Relaxed structures from a DFT study of CHCCHCHCCH adsorbed on Mo(111)

They can include metastable forms and reference structures, such as a clean host or a free molecule. Learned potentials proposed many of the starting structures, and made any amorphous part.

A slab (C6H4Mo84), relaxed in rev-vdW-DF2 with the first 42 atoms held:
94
Lattice="11.7814 0 0 -5.8907 10.203 0 0 0 25" pbc="T T F"
Mo 9.257 0.486 6
Mo 1.683 1.943 6
Mo 5.891 3.401 6
Mo -1.683 4.859 6
Mo 2.525 6.316 6
Mo 6.732 7.774 6
Mo -0.841 9.231 6
Mo 6.732 0.972 6.909
Mo -0.841 2.429 6.909
Mo 3.366 3.887 6.909
Mo 7.574 5.344 6.909
Mo 0 6.802 6.909
Mo 4.208 8.26 6.909
Mo -3.366 9.717 6.909
Mo 0 0 7.818
Mo 4.208 1.458 7.818
Mo 8.415 2.915 7.818
Mo 0.842 4.373 7.818
Mo 5.049 5.83 7.818
Mo -2.525 7.288 7.818
Mo 1.683 8.745 7.818
Mo 9.257 0.486 8.727
Mo 1.683 1.943 8.727
Mo 5.891 3.401 8.727
Mo -1.683 4.859 8.727
Mo 2.525 6.316 8.727
Mo 6.732 7.774 8.727
Mo -0.841 9.231 8.727
Mo 6.732 0.972 9.636
Mo -0.841 2.429 9.636
Mo 3.366 3.887 9.636
Mo 7.574 5.344 9.636
Mo 0 6.802 9.636
Mo 4.208 8.26 9.636
Mo -3.366 9.717 9.636
Mo 0 0 10.545
Mo 4.208 1.458 10.545
Mo 8.415 2.915 10.545
Mo 0.842 4.373 10.545
Mo 5.049 5.83 10.545
Mo -2.525 7.288 10.545
Mo 1.683 8.745 10.545
Mo 9.255 0.484 11.46
Mo 1.681 1.947 11.47
Mo 5.885 3.398 11.471
Mo -1.681 4.856 11.467
Mo 2.525 6.307 11.462
Mo 6.737 7.765 11.465
Mo -0.84 9.231 11.468
Mo 6.729 0.97 12.389
Mo -0.837 2.426 12.396
Mo 3.372 3.876 12.401
Mo 7.572 5.337 12.376
Mo -0.006 6.79 12.401
Mo 4.205 8.249 12.388
Mo -3.366 9.713 12.392
Mo 4.196 1.466 13.309
Mo 8.407 2.924 13.276
Mo 0.835 4.376 13.307
Mo 5.045 5.819 13.29
Mo -2.521 7.281 13.289
Mo 1.679 8.733 13.284
Mo 5.889 10.196 13.285
Mo 9.255 0.481 14.265
Mo 1.702 1.928 14.282
Mo 5.932 3.347 14.299
Mo -1.69 4.788 14.293
Mo 2.517 6.305 14.253
Mo 6.72 7.804 14.255
Mo -0.872 9.244 14.273
Mo 6.755 0.88 15.027
Mo -0.804 2.337 15.029
Mo 7.542 5.407 15.041
Mo 4.198 8.249 15.014
Mo -3.373 9.714 15.042
Mo 3.308 3.903 15.066
Mo 0.02 6.853 15.052
Mo 4.243 1.429 15.783
Mo 8.455 2.779 15.812
Mo 0.809 4.333 15.79
Mo 5.026 5.808 15.772
Mo -2.502 7.289 15.772
Mo 1.687 8.739 15.768
Mo 5.883 10.172 15.764
C 5.08 3.61 16.418
C -1.207 5.53 16.408
C 6.457 4.138 16.515
C -2.609 5.081 16.511
H 4.828 2.974 17.323
H -0.606 5.183 17.308
C 7.357 3.764 17.592
C 8.701 4.234 17.592
H 7.002 3.137 18.418
H 9.369 3.965 18.419

A slab (C6H4Mo84), relaxed in rev-vdW-DF2 with the first 42 atoms held:
94
Lattice="11.7814 0 0 -5.8907 10.203 0 0 0 25" pbc="T T F"
Mo 9.257 0.486 6
Mo 1.683 1.943 6
Mo 5.891 3.401 6
Mo -1.683 4.859 6
Mo 2.525 6.316 6
Mo 6.732 7.774 6
Mo -0.841 9.231 6
Mo 6.732 0.972 6.909
Mo -0.841 2.429 6.909
Mo 3.366 3.887 6.909
Mo 7.574 5.344 6.909
Mo 0 6.802 6.909
Mo 4.208 8.26 6.909
Mo -3.366 9.717 6.909
Mo 0 0 7.818
Mo 4.208 1.458 7.818
Mo 8.415 2.915 7.818
Mo 0.842 4.373 7.818
Mo 5.049 5.83 7.818
Mo -2.525 7.288 7.818
Mo 1.683 8.745 7.818
Mo 9.257 0.486 8.727
Mo 1.683 1.943 8.727
Mo 5.891 3.401 8.727
Mo -1.683 4.859 8.727
Mo 2.525 6.316 8.727
Mo 6.732 7.774 8.727
Mo -0.841 9.231 8.727
Mo 6.732 0.972 9.636
Mo -0.841 2.429 9.636
Mo 3.366 3.887 9.636
Mo 7.574 5.344 9.636
Mo 0 6.802 9.636
Mo 4.208 8.26 9.636
Mo -3.366 9.717 9.636
Mo 0 0 10.545
Mo 4.208 1.458 10.545
Mo 8.415 2.915 10.545
Mo 0.842 4.373 10.545
Mo 5.049 5.83 10.545
Mo -2.525 7.288 10.545
Mo 1.683 8.745 10.545
Mo 9.251 0.493 11.475
Mo 1.678 1.944 11.462
Mo 5.886 3.401 11.48
Mo -1.691 4.857 11.456
Mo 2.533 6.314 11.469
Mo 6.732 7.77 11.469
Mo -0.839 9.234 11.457
Mo 6.731 0.972 12.413
Mo -0.842 2.432 12.395
Mo 3.372 3.873 12.353
Mo 7.562 5.337 12.398
Mo -0.003 6.792 12.381
Mo 4.206 8.26 12.389
Mo -3.37 9.717 12.387
Mo 4.195 1.468 13.282
Mo 8.399 2.914 13.307
Mo 0.845 4.371 13.282
Mo 5.039 5.801 13.319
Mo -2.531 7.296 13.287
Mo 1.674 8.741 13.292
Mo 5.887 10.197 13.303
Mo 1.667 1.933 14.215
Mo -1.68 4.857 14.233
Mo 2.521 6.325 14.227
Mo -0.871 9.248 14.223
Mo 9.262 0.491 14.272
Mo 5.838 3.366 14.3
Mo 6.697 7.768 14.261
Mo -0.822 2.445 15.036
Mo 7.624 5.396 15.041
Mo -0.012 6.787 15.004
Mo 4.183 8.256 15.027
Mo -3.362 9.737 15.034
Mo 6.747 0.883 15.066
Mo 3.269 3.87 15.079
Mo 5.885 10.196 15.749
Mo 8.405 2.952 15.777
Mo 0.828 4.381 15.836
Mo 5.036 5.832 15.785
Mo -2.493 7.289 15.753
Mo 1.693 8.712 15.758
Mo 4.127 1.424 15.916
C 6.473 4.033 16.377
C 6.345 2.572 16.514
C 3.448 3.121 17.175
C 2.468 4.102 17.208
H 6.048 4.544 17.298
C 5.59 1.939 17.599
C 4.311 2.403 18.029
H 2.556 4.878 17.992
H 6.09 1.175 18.199
H 3.898 2.005 18.964
